Relaxed structures: Fm-3m BaF2(111) on R-3m AgScO2(01-12)

6 cells of BaF2(111) on 5 of AgScO2(01-12), with [10-1] along [4-3-11]; the film is strained by +4.5% and +0.4% in the plane and −1.9% along its normal. The learned potential PET-MAD placed the film on the substrate, for up to three pairs of terminations. DFT then relaxed up to 6 Å on each side of the interface, with the rest of the substrate held and the rest of the film rigid, and the same atoms of each slab alone.

The interface (35 Ag, 36 Ba, 72 F, 70 O and 35 Sc atoms), relaxed in r2SCAN+rVV10:
248
Lattice="-6.3988 6.4604 0 -9.5981 -6.4604 0 0 0 51.2" pbc="T T F"
O -12.799 -2.837 6.713
O -9.599 -2.837 6.713
O -6.4 -2.837 6.713
O -9.599 3.623 6.713
O -6.4 3.623 6.713
Ag -9.599 -4.811 7.292
Sc -11.197 -1.779 7.302
Sc -7.997 -1.779 7.302
Sc -4.798 -1.779 7.302
Ag -12.798 1.649 7.292
Ag -9.599 1.649 7.292
Ag -6.4 1.649 7.292
Ag -3.2 1.649 7.292
Sc -7.997 4.682 7.302
Sc -4.798 4.682 7.302
O -12.797 -0.381 7.738
O -9.598 -0.381 7.738
O -6.399 -0.381 7.738
O -3.199 -0.381 7.738
O -6.399 6.079 7.738
O -11.197 -1.992 9.316
O -7.998 -1.992 9.316
O -4.799 -1.992 9.316
O -7.998 4.469 9.316
O -4.799 4.469 9.316
Sc -12.798 -0.703 9.822
Sc -9.598 -0.703 9.822
Sc -6.399 -0.703 9.822
Sc -3.2 -0.703 9.822
Sc -6.399 5.757 9.822
Ag -11.197 -3.974 9.898
Ag -7.997 -3.974 9.898
Ag -11.197 2.486 9.898
Ag -7.997 2.486 9.898
Ag -4.798 2.486 9.898
O -14.396 0.5 10.433
O -11.197 0.5 10.433
O -7.997 0.5 10.433
O -4.798 0.5 10.433
O -1.599 0.5 10.433
O -12.797 -1.188 11.892
O -9.598 -1.188 11.892
O -6.399 -1.188 11.892
O -3.199 -1.188 11.892
O -6.399 5.272 11.892
Ag -12.797 -3.169 12.483
Ag -9.598 -3.169 12.483
Ag -6.399 -3.169 12.483
Sc -14.397 0.061 12.483
Sc -11.198 0.061 12.483
Sc -7.998 0.061 12.483
Sc -4.799 0.061 12.483
Sc -1.6 0.061 12.483
Ag -9.598 3.292 12.483
Ag -6.399 3.292 12.483
O -9.598 -5.149 13.074
O -12.797 1.311 13.074
O -9.598 1.311 13.074
O -6.399 1.311 13.074
O -3.199 1.311 13.074
O -14.397 -0.396 14.547
O -11.198 -0.396 14.547
O -7.998 -0.396 14.547
O -4.799 -0.396 14.547
O -1.6 -0.396 14.547
Sc -9.598 -5.607 15.138
Ag -11.198 -2.377 15.138
Ag -7.998 -2.377 15.138
Ag -4.799 -2.377 15.138
Sc -12.797 0.854 15.138
Sc -9.598 0.854 15.138
Sc -6.399 0.854 15.138
Sc -3.199 0.854 15.138
Ag -7.998 4.084 15.138
Ag -4.799 4.084 15.138
O -11.198 -4.357 15.729
O -7.998 -4.357 15.729
O -11.198 2.103 15.729
O -7.998 2.103 15.729
O -4.799 2.103 15.729
O -9.598 -6.064 17.202
O -12.797 0.396 17.202
O -9.598 0.396 17.202
O -6.399 0.396 17.202
O -3.199 0.396 17.202
Sc -11.198 -4.815 17.793
Sc -7.998 -4.815 17.793
Ag -12.797 -1.584 17.793
Ag -9.598 -1.584 17.793
Ag -6.399 -1.584 17.793
Ag -3.199 -1.584 17.793
Sc -11.198 1.646 17.793
Sc -7.998 1.646 17.793
Sc -4.799 1.646 17.793
Ag -6.399 4.876 17.793
O -9.598 -3.565 18.384
O -6.399 -3.565 18.384
O -9.598 2.896 18.384
O -6.399 2.896 18.384
O -3.199 2.896 18.384
O -8.011 -5.262 19.839
O -11.207 1.152 19.824
O -7.966 1.167 19.846
O -4.802 1.233 19.861
O -1.61 1.194 19.871
Ag -4.786 -0.759 20.341
Sc -6.422 -4.049 20.407
Ag -14.418 -0.782 20.395
Ag -11.186 -0.836 20.401
Ag -7.975 -0.812 20.44
Ag -1.623 -0.813 20.422
Sc -9.577 2.341 20.416
Sc -9.6 -4.019 20.475
Sc -3.207 2.443 20.491
Sc -6.394 2.453 20.485
O -4.77 -2.758 20.832
O -8.042 3.647 21.019
O -4.812 3.727 21.04
O -11.191 -2.795 21.075
O -7.983 -2.78 21.052
O -12.7 2.047 22.433
O -9.548 -4.439 22.52
O -9.679 1.95 22.481
O -6.374 2.048 22.57
O -3.295 2.046 22.556
Sc -4.781 -3.003 22.788
Ag -12.711 0.033 22.826
Ag -0.057 0.015 22.933
Ag -9.636 -0.118 22.995
Ag -6.331 0.009 22.99
Ag -3.256 -0.01 22.968
Sc -11.189 -3.198 23.145
Sc -7.924 -3.173 23.142
Sc -8.069 3.254 23.085
Sc -4.818 3.487 23.12
O -6.325 -1.979 23.597
O -12.699 -1.869 23.594
O -6.546 4.542 23.584
O -3.261 -1.983 23.657
O -9.555 -2.067 23.867
F -11.352 -4.419 24.843
F -7.441 -4.168 24.943
F -8.262 2.492 25.015
F -4.804 3.414 25.262
F -5.834 -0.281 25.91
Ba -5.165 -2.706 26.153
Ba -12.523 -0.867 26.202
Ba -7.07 4.493 26.241
Ba -8.293 0.226 26.306
Ba -3.97 1.299 26.344
Ba -9.462 -3.759 26.449
F -10.935 1.286 26.8
F -3.097 -1.155 27.019
F -15.031 0.009 26.971
F -10.157 -1.359 27.087
F -12.09 -3.249 27.222
F -7.468 -2.225 27.161
F -6.471 2.168 27.213
F -5.056 -2.872 28.819
F -12.626 -0.692 28.854
F -8.289 0.378 28.903
F -3.988 1.343 28.939
F -7.182 4.646 28.896
F -9.361 -4 29.003
Ba -10.78 1.051 29.633
Ba -3.271 -1.117 29.744
Ba -15.034 -0.008 29.742
Ba -11.839 -3.197 29.775
Ba -7.569 -2.144 29.762
Ba -6.483 2.133 29.775
F -10.041 -1.428 30.585
F -5.775 -0.351 30.585
F -1.509 0.725 30.585
F -13.24 1.802 30.585
F -8.975 2.879 30.585
F -4.709 3.956 30.585
F -11.837 -3.25 32.385
F -7.571 -2.174 32.385
F -3.305 -1.097 32.385
F -15.036 -0.02 32.385
F -10.77 1.057 32.385
F -6.505 2.134 32.385
Ba -10.05 -1.442 33.228
Ba -5.785 -0.365 33.228
Ba -1.519 0.711 33.228
Ba -13.25 1.788 33.228
Ba -8.984 2.865 33.228
Ba -4.718 3.942 33.228
F -9.33 -3.94 34.071
F -5.064 -2.864 34.071
F -12.529 -0.71 34.071
F -8.264 0.367 34.071
F -3.998 1.443 34.071
F -7.197 4.673 34.071
F -10.059 -1.456 35.871
F -5.794 -0.379 35.871
F -1.528 0.698 35.871
F -13.259 1.775 35.871
F -8.993 2.851 35.871
F -4.727 3.928 35.871
Ba -9.34 -3.954 36.714
Ba -5.074 -2.878 36.714
Ba -12.539 -0.724 36.714
Ba -8.273 0.353 36.714
Ba -4.007 1.429 36.714
Ba -7.207 4.659 36.714
F -11.819 -3.223 37.557
F -7.553 -2.146 37.557
F -3.287 -1.069 37.557
F -15.018 0.008 37.557
F -10.752 1.084 37.557
F -6.486 2.161 37.557
F -9.348 -3.968 39.357
F -5.083 -2.891 39.357
F -12.548 -0.738 39.357
F -8.282 0.339 39.357
F -4.016 1.416 39.357
F -7.216 4.646 39.357
Ba -11.821 -3.235 40.212
Ba -7.555 -2.158 40.212
Ba -3.289 -1.081 40.212
Ba -15.02 -0.004 40.212
Ba -10.755 1.072 40.212
Ba -6.489 2.149 40.212
F -10.041 -1.427 41.074
F -5.775 -0.35 41.074
F -1.509 0.727 41.074
F -13.24 1.803 41.074
F -8.974 2.88 41.074
F -4.708 3.957 41.074
F -11.833 -3.239 42.834
F -7.567 -2.162 42.834
F -3.302 -1.085 42.834
F -15.033 -0.008 42.834
F -10.767 1.068 42.834
F -6.501 2.145 42.834
Ba -10.045 -1.431 43.688
Ba -5.779 -0.355 43.688
Ba -1.513 0.722 43.688
Ba -13.244 1.799 43.688
Ba -8.979 2.876 43.688
Ba -4.713 3.952 43.688
F -9.336 -3.939 44.441
F -5.07 -2.863 44.441
F -12.535 -0.709 44.441
F -8.269 0.368 44.441
F -4.004 1.444 44.441
F -7.203 4.674 44.441

The strained slab of Fm-3m BaF2(111) alone (36 Ba and 72 F atoms), relaxed in r2SCAN+rVV10:
108
Lattice="-6.3988 6.4604 0 -9.5981 -6.4604 0 0 0 32" pbc="T T F"
F -10.056 -1.445 6.535
F -5.796 -0.364 6.535
F -1.521 0.706 6.533
F -13.256 1.784 6.532
F -8.991 2.858 6.535
F -4.722 3.938 6.532
Ba -9.347 -3.953 7.283
Ba -5.083 -2.876 7.286
Ba -12.545 -0.723 7.284
Ba -8.28 0.356 7.283
Ba -4.015 1.431 7.287
Ba -7.212 4.66 7.285
F -11.823 -3.224 8.137
F -7.554 -2.149 8.135
F -3.293 -1.069 8.137
F -15.024 0.004 8.138
F -10.758 1.084 8.137
F -6.49 2.164 8.14
F -9.349 -3.958 9.895
F -5.084 -2.881 9.896
F -12.548 -0.729 9.896
F -8.283 0.348 9.895
F -4.017 1.425 9.896
F -7.217 4.657 9.897
Ba -11.829 -3.228 10.759
Ba -7.565 -2.152 10.759
Ba -3.298 -1.075 10.759
Ba -15.029 0.002 10.758
Ba -10.764 1.078 10.758
Ba -6.498 2.155 10.759
F -10.041 -1.417 11.613
F -5.775 -0.341 11.613
F -1.509 0.736 11.613
F -13.24 1.813 11.613
F -8.975 2.89 11.613
F -4.709 3.966 11.613
F -11.837 -3.24 13.413
F -7.571 -2.163 13.413
F -3.305 -1.086 13.413
F -15.036 -0.009 13.413
F -10.77 1.067 13.413
F -6.505 2.144 13.413
Ba -10.05 -1.431 14.256
Ba -5.785 -0.355 14.256
Ba -1.519 0.722 14.256
Ba -13.25 1.799 14.256
Ba -8.984 2.876 14.256
Ba -4.718 3.952 14.256
F -9.33 -3.93 15.099
F -5.064 -2.853 15.099
F -12.529 -0.699 15.099
F -8.264 0.377 15.099
F -3.998 1.454 15.099
F -7.197 4.684 15.099
F -10.059 -1.445 16.899
F -5.794 -0.368 16.899
F -1.528 0.708 16.899
F -13.259 1.785 16.899
F -8.993 2.862 16.899
F -4.727 3.939 16.899
Ba -9.34 -3.944 17.742
Ba -5.074 -2.867 17.742
Ba -12.539 -0.714 17.742
Ba -8.273 0.363 17.742
Ba -4.007 1.44 17.742
Ba -7.207 4.67 17.742
F -11.819 -3.212 18.584
F -7.553 -2.135 18.584
F -3.287 -1.058 18.584
F -15.018 0.018 18.584
F -10.752 1.095 18.584
F -6.486 2.172 18.584
F -9.348 -3.957 20.385
F -5.083 -2.881 20.385
F -12.548 -0.727 20.385
F -8.282 0.35 20.385
F -4.016 1.426 20.385
F -7.216 4.657 20.385
Ba -11.821 -3.224 21.24
Ba -7.555 -2.147 21.24
Ba -3.289 -1.071 21.24
Ba -15.02 0.006 21.24
Ba -10.755 1.083 21.24
Ba -6.489 2.16 21.24
F -10.041 -1.416 22.102
F -5.775 -0.339 22.102
F -1.509 0.737 22.102
F -13.24 1.814 22.102
F -8.974 2.891 22.102
F -4.708 3.967 22.102
F -11.833 -3.228 23.861
F -7.567 -2.151 23.861
F -3.302 -1.074 23.861
F -15.033 0.002 23.861
F -10.767 1.079 23.861
F -6.501 2.156 23.861
Ba -10.045 -1.421 24.715
Ba -5.779 -0.344 24.715
Ba -1.513 0.733 24.715
Ba -13.244 1.81 24.715
Ba -8.978 2.886 24.715
Ba -4.713 3.963 24.715
F -9.336 -3.929 25.468
F -5.07 -2.852 25.468
F -12.535 -0.699 25.468
F -8.269 0.378 25.468
F -4.004 1.455 25.468
F -7.203 4.685 25.468
